Relaxed structures: Fm-3m LiF(100) on Fm-3m KBr(100)

5 cells of LiF(100) on 2 of KBr(100), with [031] along [001]; the film is strained by +4.4% and +4.4% in the plane and −2.4% along its normal. The learned potential PET-MAD placed the film on the substrate, for up to three pairs of terminations. DFT then relaxed up to 6 Å on each side of the interface, with the rest of the substrate held and the rest of the film rigid, and the same atoms of each slab alone.

The interface (12 Br, 45 F, 12 K and 45 Li atoms), relaxed in r2SCAN+rVV10:
114
Lattice="4.6282 4.6282 0 -4.6282 4.6282 0 0 0 48" pbc="T T F"
K -2.313 2.314 6.609
Br 0 4.626 6.592
K -2.313 6.942 6.609
Br 0 9.254 6.592
Br 2.309 2.313 9.874
K -4.617 4.636 9.863
K 0.012 4.636 9.863
Br 2.309 6.941 9.874
Br 0 0 13.144
K -2.314 2.314 13.144
K 2.314 2.314 13.144
Br 0 4.628 13.144
K 0 0 16.416
Br -2.314 2.314 16.416
Br 2.314 2.314 16.416
K 0 4.628 16.416
Br -0.004 0.011 19.703
K -2.319 2.325 19.68
K 2.313 2.322 19.659
Br -0.001 4.636 19.703
Br -2.323 2.336 22.944
Br 2.313 2.323 22.887
K -0.005 0.023 22.974
K -0.005 4.636 22.972
Li -2.318 2.415 25.699
F -0.402 3.379 25.795
F -3.264 4.322 25.802
F 3.272 5.139 25.811
F 0.414 6.099 25.817
Li 0.516 1.55 25.933
Li 1.447 4.234 25.949
Li -1.438 5.252 25.937
F 2.319 2.428 26.016
Li -0.506 7.921 25.954
F -2.307 2.423 27.749
F 0.444 1.503 27.827
Li -0.483 3.355 27.777
Li -3.241 4.251 27.779
F 1.396 4.297 27.834
F -1.391 5.175 27.829
Li 3.253 5.224 27.783
Li 0.489 6.118 27.785
F -0.433 7.971 27.836
Li 2.315 2.422 27.874
Li -2.309 2.423 29.736
F -0.465 3.346 29.749
F -3.232 4.268 29.749
F 3.243 5.207 29.75
Li 0.453 1.496 29.754
F 2.318 2.422 29.767
Li 1.39 4.288 29.755
Li -1.384 5.185 29.754
F 0.474 6.127 29.75
Li -0.445 7.979 29.756
F 0.467 1.497 31.692
F -2.31 2.423 31.692
Li 2.318 2.423 31.692
Li -0.459 3.348 31.692
Li -3.235 4.274 31.692
F 1.393 4.274 31.692
F -1.384 5.199 31.692
Li 3.244 5.199 31.692
Li 0.467 6.125 31.692
F -0.458 7.976 31.692
Li 0.467 1.497 33.627
Li -2.31 2.423 33.627
F 2.318 2.423 33.627
F -0.459 3.348 33.627
F -3.235 4.274 33.627
Li 1.393 4.274 33.627
Li -1.384 5.199 33.627
F 3.244 5.199 33.627
F 0.467 6.125 33.627
Li -0.458 7.976 33.627
F 0.467 1.497 35.562
F -2.31 2.423 35.562
Li 2.318 2.423 35.562
Li -0.459 3.348 35.562
Li -3.235 4.274 35.562
F 1.393 4.274 35.562
F -1.384 5.199 35.562
Li 3.244 5.199 35.562
Li 0.467 6.125 35.562
F -0.458 7.976 35.562
Li 0.467 1.497 37.498
Li -2.31 2.423 37.498
F 2.318 2.423 37.498
F -0.459 3.348 37.498
F -3.235 4.274 37.498
Li 1.393 4.274 37.498
Li -1.384 5.199 37.498
F 3.244 5.199 37.498
F 0.467 6.125 37.498
Li -0.458 7.976 37.498
F 0.466 1.495 39.436
F -2.311 2.42 39.436
Li 2.33 2.43 39.448
Li -0.447 3.355 39.448
Li -3.224 4.281 39.448
F 1.392 4.272 39.436
F -1.385 5.197 39.436
Li 3.256 5.207 39.448
Li 0.479 6.132 39.448
F -0.459 7.974 39.436
Li 0.469 1.498 41.34
Li -2.308 2.424 41.34
Li 1.395 4.275 41.34
Li -1.382 5.201 41.34
Li -0.456 7.978 41.34
F 2.321 2.422 41.417
F -0.456 3.348 41.417
F -3.232 4.273 41.417
F 3.247 5.199 41.417
F 0.47 6.125 41.417

The strained slab of Fm-3m LiF(100) alone (45 F and 45 Li atoms), relaxed in r2SCAN+rVV10:
90
Lattice="4.6282 4.6282 0 -4.6282 4.6282 0 0 0 28.8" pbc="T T F"
F 2.32 2.422 6.624
F -0.458 3.348 6.625
F -3.234 4.273 6.625
F 3.246 5.2 6.624
F 0.469 6.121 6.624
Li 0.467 1.496 6.684
Li -2.308 2.422 6.684
Li 1.386 4.28 6.683
Li -1.387 5.198 6.684
Li -0.464 7.978 6.683
F 0.469 1.497 8.59
F -2.308 2.422 8.59
Li 2.315 2.423 8.576
Li -0.461 3.347 8.577
Li -3.238 4.273 8.577
F 1.394 4.274 8.59
F -1.382 5.199 8.59
Li 3.24 5.2 8.577
Li 0.464 6.123 8.576
F -0.457 7.976 8.59
Li 0.463 1.498 10.528
Li -2.314 2.421 10.529
F 2.32 2.423 10.527
F -0.456 3.348 10.527
F -3.233 4.274 10.527
Li 1.389 4.273 10.529
Li -1.388 5.198 10.528
F 3.246 5.2 10.527
F 0.469 6.125 10.527
Li -0.462 7.976 10.528
F 0.468 1.498 12.468
F -2.309 2.423 12.468
Li 2.319 2.423 12.468
Li -0.458 3.349 12.468
Li -3.235 4.274 12.468
F 1.394 4.274 12.468
F -1.383 5.2 12.468
Li 3.245 5.2 12.468
Li 0.468 6.126 12.468
F -0.458 7.977 12.468
Li 0.468 1.498 14.404
Li -2.309 2.423 14.404
F 2.319 2.423 14.404
F -0.458 3.349 14.404
F -3.235 4.274 14.404
Li 1.394 4.274 14.404
Li -1.383 5.2 14.404
F 3.245 5.2 14.404
F 0.468 6.126 14.404
Li -0.458 7.977 14.404
F 0.468 1.498 16.339
F -2.309 2.423 16.339
Li 2.319 2.423 16.339
Li -0.458 3.349 16.339
Li -3.235 4.274 16.339
F 1.394 4.274 16.339
F -1.383 5.2 16.339
Li 3.245 5.2 16.339
Li 0.468 6.126 16.339
F -0.458 7.977 16.339
Li 0.468 1.498 18.274
Li -2.309 2.423 18.274
F 2.319 2.423 18.274
F -0.458 3.349 18.274
F -3.235 4.274 18.274
Li 1.394 4.274 18.274
Li -1.383 5.2 18.274
F 3.245 5.2 18.274
F 0.468 6.126 18.274
Li -0.458 7.977 18.274
F 0.467 1.495 20.213
F -2.31 2.421 20.213
Li 2.331 2.43 20.225
Li -0.446 3.356 20.225
Li -3.223 4.282 20.225
F 1.393 4.272 20.213
F -1.384 5.198 20.213
Li 3.256 5.207 20.225
Li 0.48 6.133 20.225
F -0.459 7.975 20.213
Li 0.47 1.499 22.117
Li -2.307 2.424 22.117
Li 1.396 4.276 22.117
Li -1.381 5.201 22.117
Li -0.456 7.978 22.117
F 2.322 2.422 22.194
F -0.455 3.348 22.194
F -3.232 4.274 22.194
F 3.248 5.199 22.194
F 0.471 6.125 22.194
